Crystal record: Be2CuScTe4 (I-42m)

This crystal was modelled from Be2CuGaTe4 (I-42m; itself a constructed crystal) by replacing Ga by Sc.

VASP relaxed the cell in HSE06, with PBE PAW potentials (Be, Sc_sv, Cu, Te_GW), a 500 eV cutoff, Gaussian smearing of 0.02 eV, 25% exact exchange screened at 0.2 1/Å, and energies, forces and stresses corrected to twice the k-points along each axis by r2SCAN's change. A copy was also relaxed with r2SCAN (VASP) and the machine-learned potential SevenNet-l3i5.

Computing times, on virtual CPUs of a shared AMD EPYC server
Method | k-points | One run
HSE06 (VASP) | 2×2×2 | not given
r2SCAN (VASP) | 6×6×6 | not given
MS2 (GPAW) | 6×6×6 | 4.6 min on 4 CPUs
TASK (GPAW) | 6×6×6 | 5.1 min on 2 CPUs
DD-r2SCANH (VASP) | 4×4×4 | not given
SevenNet-l3i5 | n/a | under 1 s on 1 CPU
One run is the wall time to compute the 8-atom cell from scratch, at fixed geometry with those k-points, plus any analysis of its bands, orbitals and charges, which differs between methods. One run of DD-r2SCANH (VASP) leaves out the run for its permittivity. Semilocal runs correct the energies, forces and stresses of HSE06 (VASP) for a coarse k-mesh, and a single run's time leaves them out.

Spin-orbit coupling is left out of the properties listed below, though the crystal holds Te. The HSE06 k-mesh is coarse, which can put its gap about 0.1 eV off.

The crystal is tetragonal (I-42m). Its primitive cell in fractional coordinates:
a, b, c = 7.489, 7.489, 7.489 Å; α, β, γ = 134.46°, 134.46°, 66.37°
Be 0.25 0.75 0.5
Be 0.75 0.25 0.5
Cu 0 0 0
Sc 0.5 0.5 0
Te 0.9024 0.3781 0
Te 0.6219 0.6219 0.5243
Te 0.3781 0.9024 0
Te 0.0976 0.0976 0.4757

Sc has 4 Te at 2.78 Å; Be has 4 Te at 2.47 Å; Cu has 4 Te at 2.63 Å.

At 0 K, PBEsol in the program VASP finds no imaginary vibration at the zone centre.

Property | HSE06 | r2SCAN | SevenNet-l3i5
Band gap (eV) | 2.02 | 1.32 | n/a
Formation energy (eV/atom) | −0.610 | −0.564 | −0.451
Volume per atom (Å³) | 26.32 | 26.48 | 27.03
Bulk modulus (GPa) | 52 | 53 | 46
Harmonic-mean electron mass (m_e) | n/a | 0.757 | n/a
Harmonic-mean hole mass (m_e) | n/a | 0.74 | n/a

In HSE06 the gap is indirect; the valence edge is mainly Te p and Cu d; the conduction edge is mainly Sc d.